Relaxed structures from a DFT study of atomic H adsorbed on GaN(10-10), with one OH on each top Ga and one H on each top N

They can include metastable forms and reference structures, such as a clean host or a free molecule. Learned potentials proposed many of the starting structures, and made any amorphous part.

A slab (Ga48H25N48O12, net moment 1 μB), relaxed in r2SCAN+rVV10 with the first 66 atoms held:
133
Lattice="10.8451 0 0 -4.9375 9.0948 0 0 0 31" pbc="T T F"
H 3.904 1.335 5
H 6.695 2.85 5.001
H -1.358 4.366 5.001
H 1.434 5.881 5.001
H 4.227 7.397 5
H -3.826 8.913 5
O 1.875 0.175 5.474
O 4.667 1.692 5.474
O 7.458 3.207 5.474
O -0.595 4.723 5.474
O 2.197 6.238 5.474
O 4.99 7.754 5.474
H 8.355 1.286 6.27
H 0.302 2.801 6.27
H 3.094 4.317 6.27
H 5.886 5.833 6.27
H -2.167 7.349 6.27
H 0.626 8.865 6.27
Ga 1.416 0.73 7.147
Ga 4.208 2.245 7.147
Ga 7 3.761 7.147
Ga -1.053 5.277 7.147
Ga 1.739 6.793 7.147
Ga 4.531 8.308 7.147
N 8.535 0.926 7.213
N 0.482 2.442 7.213
N 3.275 3.957 7.213
N 6.067 5.473 7.213
N -1.986 6.989 7.213
N 0.806 8.505 7.213
Ga 6.812 0.773 8.089
N 3.098 0.956 8.089
Ga -1.241 2.288 8.089
N 5.89 2.471 8.09
Ga 1.551 3.804 8.089
N -2.163 3.987 8.09
Ga 4.343 5.32 8.089
N 0.629 5.503 8.089
Ga -3.71 6.836 8.089
N 3.421 7.019 8.089
Ga -0.918 8.352 8.089
N -4.632 8.535 8.089
Ga 0.002 0.001 9.917
N 7.124 0.199 9.915
Ga 2.794 1.516 9.917
N -0.929 1.715 9.915
Ga 5.586 3.032 9.918
N 1.863 3.231 9.915
Ga -2.467 4.548 9.918
N 4.656 4.747 9.915
Ga 0.325 6.064 9.917
N -3.397 6.262 9.915
Ga 3.117 7.58 9.917
N -0.605 7.778 9.915
Ga 5.424 0.001 10.837
N 1.702 0.199 10.839
Ga 8.216 1.518 10.838
N 4.494 1.715 10.839
Ga 0.163 3.033 10.837
N 7.285 3.231 10.84
Ga 2.955 4.549 10.837
N -0.767 4.746 10.839
Ga 5.747 6.064 10.838
N 2.025 6.262 10.839
Ga -2.306 7.58 10.837
N 4.817 7.778 10.839
Ga 1.401 0.759 12.666
N 8.523 0.957 12.676
Ga 4.184 2.275 12.665
N 0.474 2.475 12.678
Ga 6.981 3.793 12.665
N 3.253 3.987 12.68
Ga -1.068 5.31 12.667
N 6.052 5.504 12.676
Ga 1.718 6.819 12.667
N -1.996 7.024 12.684
Ga 4.514 8.337 12.663
N 0.783 8.53 12.681
Ga 6.813 0.758 13.562
N 3.097 0.957 13.613
Ga -1.226 2.282 13.569
N 5.889 2.471 13.598
Ga 1.556 3.796 13.601
N -2.162 3.989 13.603
Ga 4.348 5.308 13.581
N 0.625 5.511 13.618
Ga -3.702 6.825 13.582
N 3.419 7.022 13.598
Ga -0.911 8.339 13.607
N -4.633 8.538 13.6
Ga -0.003 0.011 15.411
N 7.124 0.197 15.417
Ga 2.774 1.543 15.422
N -0.923 1.717 15.428
Ga 5.56 3.062 15.402
Ga -2.472 4.585 15.409
N 4.645 4.753 15.423
Ga 0.318 6.083 15.436
N -3.395 6.275 15.426
Ga 3.114 7.584 15.41
N 1.847 3.236 15.455
N -0.601 7.791 15.489
Ga 8.212 1.539 16.219
Ga 5.443 0.019 16.349
N 1.706 0.19 16.324
N 4.498 1.707 16.316
N 7.292 3.219 16.301
N -0.763 4.734 16.326
N 2.042 6.245 16.323
N 4.834 7.75 16.303
Ga 0.161 3.017 16.379
Ga 2.969 4.522 16.375
Ga 5.762 6.028 16.352
Ga -2.318 7.567 16.377
H 4.298 2.083 17.25
H 7.087 3.564 17.245
H 1.482 0.546 17.259
H -0.959 5.063 17.276
H 1.882 6.572 17.279
H 4.67 8.051 17.265
O 8.378 0.808 18.04
O 5.989 5.37 18.047
O 0.224 2.319 18.081
O 3.223 3.875 18.068
O -2.174 6.874 18.083
O 1.19 8.798 18.084
H 7.462 0.411 18.318
H 6.769 5.793 18.436
H 3.976 4.321 18.482
H 0.907 2.755 18.607
H 8.862 1.321 18.703
H -2.104 7.537 18.776
H 0.547 8.715 18.794

A slab (Ga48H25N48O12, net moment 1 μB), relaxed in r2SCAN+rVV10 with the first 66 atoms held:
133
Lattice="10.8451 0 0 -4.9375 9.0948 0 0 0 31" pbc="T T F"
H 3.904 1.335 5
H 6.695 2.85 5.001
H -1.358 4.366 5.001
H 1.434 5.881 5.001
H 4.227 7.397 5
H -3.826 8.913 5
O 1.875 0.175 5.474
O 4.667 1.692 5.474
O 7.458 3.207 5.474
O -0.595 4.723 5.474
O 2.197 6.238 5.474
O 4.99 7.754 5.474
H 8.355 1.286 6.27
H 0.302 2.801 6.27
H 3.094 4.317 6.27
H 5.886 5.833 6.27
H -2.167 7.349 6.27
H 0.626 8.865 6.27
Ga 1.416 0.73 7.147
Ga 4.208 2.245 7.147
Ga 7 3.761 7.147
Ga -1.053 5.277 7.147
Ga 1.739 6.793 7.147
Ga 4.531 8.308 7.147
N 8.535 0.926 7.213
N 0.482 2.442 7.213
N 3.275 3.957 7.213
N 6.067 5.473 7.213
N -1.986 6.989 7.213
N 0.806 8.505 7.213
Ga 6.812 0.773 8.089
N 3.098 0.956 8.089
Ga -1.241 2.288 8.089
N 5.89 2.471 8.09
Ga 1.551 3.804 8.089
N -2.163 3.987 8.09
Ga 4.343 5.32 8.089
N 0.629 5.503 8.089
Ga -3.71 6.836 8.089
N 3.421 7.019 8.089
Ga -0.918 8.352 8.089
N -4.632 8.535 8.089
Ga 0.002 0.001 9.917
N 7.124 0.199 9.915
Ga 2.794 1.516 9.917
N -0.929 1.715 9.915
Ga 5.586 3.032 9.918
N 1.863 3.231 9.915
Ga -2.467 4.548 9.918
N 4.656 4.747 9.915
Ga 0.325 6.064 9.917
N -3.397 6.262 9.915
Ga 3.117 7.58 9.917
N -0.605 7.778 9.915
Ga 5.424 0.001 10.837
N 1.702 0.199 10.839
Ga 8.216 1.518 10.838
N 4.494 1.715 10.839
Ga 0.163 3.033 10.837
N 7.285 3.231 10.84
Ga 2.955 4.549 10.837
N -0.767 4.746 10.839
Ga 5.747 6.064 10.838
N 2.025 6.262 10.839
Ga -2.306 7.58 10.837
N 4.817 7.778 10.839
Ga 1.402 0.758 12.666
N 8.52 0.955 12.674
Ga 4.185 2.274 12.666
N 0.476 2.475 12.677
Ga 6.979 3.792 12.664
N 3.253 3.986 12.682
Ga -1.068 5.311 12.667
N 6.05 5.503 12.677
Ga 1.718 6.819 12.668
N -1.995 7.025 12.685
Ga 4.512 8.336 12.663
N 0.784 8.53 12.682
Ga 6.813 0.758 13.567
N 3.096 0.958 13.614
Ga -1.228 2.281 13.559
N 5.889 2.471 13.599
Ga 1.556 3.795 13.602
N -2.163 3.989 13.6
Ga 4.346 5.308 13.584
N 0.626 5.509 13.62
Ga -3.702 6.824 13.58
N 3.419 7.021 13.6
Ga -0.909 8.341 13.612
N -4.632 8.536 13.597
Ga -0.005 0.008 15.406
N 7.127 0.196 15.422
Ga 2.781 1.538 15.426
N -0.926 1.716 15.411
Ga 5.555 3.058 15.405
Ga -2.479 4.582 15.405
N 4.64 4.75 15.426
Ga 0.318 6.091 15.436
N -3.398 6.271 15.423
Ga 3.111 7.584 15.414
N 1.845 3.232 15.466
N -0.598 7.796 15.489
Ga 8.207 1.533 16.218
N 1.705 0.185 16.321
N 4.498 1.704 16.318
Ga 0.149 3.023 16.344
N 7.289 3.215 16.301
N -0.765 4.735 16.322
N 2.04 6.246 16.325
N 4.834 7.749 16.302
Ga 5.454 0.014 16.384
Ga 2.966 4.525 16.384
Ga 5.759 6.026 16.352
Ga -2.314 7.561 16.369
H 7.086 3.559 17.246
H 1.496 0.519 17.266
H 4.302 2.08 17.252
H -0.968 5.067 17.27
H 1.88 6.592 17.276
H 4.668 8.049 17.264
O 8.759 1.013 18.036
O 5.984 5.368 18.047
O 0.1 2.297 18.075
O 3.203 3.873 18.076
O -2.196 6.854 18.073
O 1.197 8.794 18.081
H 9.572 1.552 18.346
H 6.759 5.798 18.439
H 3.955 4.313 18.497
H 8.049 0.841 18.675
H 0.685 2.735 18.704
H -1.996 7.495 18.76
H 0.532 8.631 18.756

A slab (Ga48H25N48O12, net moment 1 μB), relaxed in r2SCAN+rVV10 with the first 66 atoms held:
133
Lattice="10.8451 0 0 -4.9375 9.0948 0 0 0 31" pbc="T T F"
H 3.904 1.335 5
H 6.695 2.85 5.001
H -1.358 4.366 5.001
H 1.434 5.881 5.001
H 4.227 7.397 5
H -3.826 8.913 5
O 1.875 0.175 5.474
O 4.667 1.692 5.474
O 7.458 3.207 5.474
O -0.595 4.723 5.474
O 2.197 6.238 5.474
O 4.99 7.754 5.474
H 8.355 1.286 6.27
H 0.302 2.801 6.27
H 3.094 4.317 6.27
H 5.886 5.833 6.27
H -2.167 7.349 6.27
H 0.626 8.865 6.27
Ga 1.416 0.73 7.147
Ga 4.208 2.245 7.147
Ga 7 3.761 7.147
Ga -1.053 5.277 7.147
Ga 1.739 6.793 7.147
Ga 4.531 8.308 7.147
N 8.535 0.926 7.213
N 0.482 2.442 7.213
N 3.275 3.957 7.213
N 6.067 5.473 7.213
N -1.986 6.989 7.213
N 0.806 8.505 7.213
Ga 6.812 0.773 8.089
N 3.098 0.956 8.089
Ga -1.241 2.288 8.089
N 5.89 2.471 8.09
Ga 1.551 3.804 8.089
N -2.163 3.987 8.09
Ga 4.343 5.32 8.089
N 0.629 5.503 8.089
Ga -3.71 6.836 8.089
N 3.421 7.019 8.089
Ga -0.918 8.352 8.089
N -4.632 8.535 8.089
Ga 0.002 0.001 9.917
N 7.124 0.199 9.915
Ga 2.794 1.516 9.917
N -0.929 1.715 9.915
Ga 5.586 3.032 9.918
N 1.863 3.231 9.915
Ga -2.467 4.548 9.918
N 4.656 4.747 9.915
Ga 0.325 6.064 9.917
N -3.397 6.262 9.915
Ga 3.117 7.58 9.917
N -0.605 7.778 9.915
Ga 5.424 0.001 10.837
N 1.702 0.199 10.839
Ga 8.216 1.518 10.838
N 4.494 1.715 10.839
Ga 0.163 3.033 10.837
N 7.285 3.231 10.84
Ga 2.955 4.549 10.837
N -0.767 4.746 10.839
Ga 5.747 6.064 10.838
N 2.025 6.262 10.839
Ga -2.306 7.58 10.837
N 4.817 7.778 10.839
Ga 1.393 0.758 12.666
N 8.529 0.959 12.678
Ga 4.187 2.277 12.664
N 0.461 2.47 12.682
Ga 6.984 3.796 12.668
N 3.258 3.987 12.676
Ga -1.074 5.303 12.667
N 6.057 5.509 12.685
Ga 1.72 6.821 12.663
N -2.008 7.015 12.682
Ga 4.518 8.338 12.666
N 0.791 8.534 12.674
Ga 6.825 0.765 13.56
N 3.097 0.956 13.6
Ga -1.235 2.28 13.601
N 5.89 2.473 13.6
Ga 1.554 3.792 13.583
N -2.166 3.993 13.618
Ga 4.35 5.308 13.58
N 0.627 5.506 13.599
Ga -3.701 6.825 13.611
N 3.42 7.021 13.597
Ga -0.917 8.337 13.568
N -4.634 8.537 13.614
Ga -0.01 0.023 15.426
N 7.127 0.202 15.412
Ga 2.764 1.542 15.405
Ga 5.574 3.067 15.406
N 1.849 3.234 15.425
Ga -2.473 4.577 15.434
N 4.654 4.756 15.424
Ga 0.319 6.069 15.413
Ga 3.111 7.588 15.406
N -0.603 7.775 15.424
N 9.9 1.717 15.465
N -3.392 6.279 15.487
Ga 5.415 0.018 16.221
N 1.707 0.187 16.319
Ga 8.203 1.51 16.342
N 4.497 1.7 16.302
N 7.288 3.222 16.322
N -0.753 4.731 16.323
N 2.041 6.235 16.302
N 4.821 7.765 16.321
Ga 0.175 3.011 16.384
Ga 2.966 4.511 16.351
Ga 5.738 6.046 16.368
Ga -2.277 7.589 16.385
H 4.293 2.043 17.247
H 1.512 0.56 17.254
H 7.087 3.555 17.27
H -0.914 5.082 17.271
H 1.874 6.535 17.263
H 4.615 8.099 17.266
O 3.192 3.86 18.049
O 1.042 8.606 18.039
O 8.157 0.783 18.074
O 0.416 2.367 18.078
O 5.853 5.343 18.074
O -1.605 7.261 18.081
H 6.803 0.051 18.335
H 3.965 4.296 18.438
H 1.168 2.812 18.495
H 8.733 1.224 18.709
H -2.267 7.06 18.75
H 0.345 8.444 18.691
H 6.026 5.99 18.765

A slab (Ga48H25N48O12, net moment 1 μB), relaxed in r2SCAN+rVV10 with the first 66 atoms held:
133
Lattice="10.8451 0 0 -4.9375 9.0948 0 0 0 31" pbc="T T F"
H 3.904 1.335 5
H 6.695 2.85 5.001
H -1.358 4.366 5.001
H 1.434 5.881 5.001
H 4.227 7.397 5
H -3.826 8.913 5
O 1.875 0.175 5.474
O 4.667 1.692 5.474
O 7.458 3.207 5.474
O -0.595 4.723 5.474
O 2.197 6.238 5.474
O 4.99 7.754 5.474
H 8.355 1.286 6.27
H 0.302 2.801 6.27
H 3.094 4.317 6.27
H 5.886 5.833 6.27
H -2.167 7.349 6.27
H 0.626 8.865 6.27
Ga 1.416 0.73 7.147
Ga 4.208 2.245 7.147
Ga 7 3.761 7.147
Ga -1.053 5.277 7.147
Ga 1.739 6.793 7.147
Ga 4.531 8.308 7.147
N 8.535 0.926 7.213
N 0.482 2.442 7.213
N 3.275 3.957 7.213
N 6.067 5.473 7.213
N -1.986 6.989 7.213
N 0.806 8.505 7.213
Ga 6.812 0.773 8.089
N 3.098 0.956 8.089
Ga -1.241 2.288 8.089
N 5.89 2.471 8.09
Ga 1.551 3.804 8.089
N -2.163 3.987 8.09
Ga 4.343 5.32 8.089
N 0.629 5.503 8.089
Ga -3.71 6.836 8.089
N 3.421 7.019 8.089
Ga -0.918 8.352 8.089
N -4.632 8.535 8.089
Ga 0.002 0.001 9.917
N 7.124 0.199 9.915
Ga 2.794 1.516 9.917
N -0.929 1.715 9.915
Ga 5.586 3.032 9.918
N 1.863 3.231 9.915
Ga -2.467 4.548 9.918
N 4.656 4.747 9.915
Ga 0.325 6.064 9.917
N -3.397 6.262 9.915
Ga 3.117 7.58 9.917
N -0.605 7.778 9.915
Ga 5.424 0.001 10.837
N 1.702 0.199 10.839
Ga 8.216 1.518 10.838
N 4.494 1.715 10.839
Ga 0.163 3.033 10.837
N 7.285 3.231 10.84
Ga 2.955 4.549 10.837
N -0.767 4.746 10.839
Ga 5.747 6.064 10.838
N 2.025 6.262 10.839
Ga -2.306 7.58 10.837
N 4.817 7.778 10.839
Ga 1.394 0.755 12.667
N 8.525 0.961 12.685
Ga 4.19 2.274 12.663
N 0.46 2.466 12.681
Ga 6.985 3.79 12.667
N 3.261 3.988 12.676
Ga -1.076 5.306 12.666
N 6.058 5.506 12.679
Ga 1.721 6.824 12.664
N -2.008 7.018 12.68
Ga 4.516 8.341 12.667
N 0.791 8.536 12.675
Ga 6.819 0.762 13.582
N 3.096 0.958 13.598
Ga -1.234 2.276 13.608
N 5.889 2.474 13.6
Ga 1.553 3.789 13.562
N -2.164 3.988 13.613
Ga 4.357 5.313 13.569
N 0.629 5.502 13.598
Ga -3.705 6.827 13.601
N 3.422 7.02 13.602
Ga -0.913 8.339 13.58
N -4.636 8.542 13.619
Ga -0.006 0.02 15.437
N 7.126 0.21 15.426
Ga 2.79 1.52 15.41
Ga 5.581 3.042 15.412
N 1.863 3.228 15.418
Ga 8.358 4.574 15.422
N 4.661 4.747 15.427
Ga 0.299 6.093 15.401
Ga 3.112 7.616 15.409
N -0.616 7.784 15.421
N -0.925 1.728 15.49
N 7.431 6.267 15.456
Ga 2.951 4.57 16.219
N 1.718 0.181 16.323
N 4.51 1.686 16.303
Ga 0.181 3.051 16.348
N 7.29 3.221 16.324
N -0.764 4.738 16.315
N 2.031 6.251 16.3
N 4.821 7.764 16.326
Ga 8.202 1.503 16.376
Ga 5.744 6.047 16.379
Ga -2.292 7.552 16.374
Ga 0.5 9.058 16.35
H -0.963 5.117 17.249
H 1.825 6.595 17.244
H 1.559 0.506 17.28
H 4.346 1.986 17.265
H 7.066 3.578 17.259
H 4.624 8.094 17.276
O 3.114 3.838 18.038
O 0.724 8.398 18.045
O 8.341 0.803 18.08
O 0.867 2.74 18.085
O 5.805 5.343 18.079
O -2.032 6.906 18.067
H 2.195 3.441 18.315
H 1.503 8.822 18.437
H -1.276 7.351 18.476
H 6.485 5.777 18.61
H 3.604 4.347 18.7
H 8.428 1.462 18.775
H 0.225 2.676 18.798
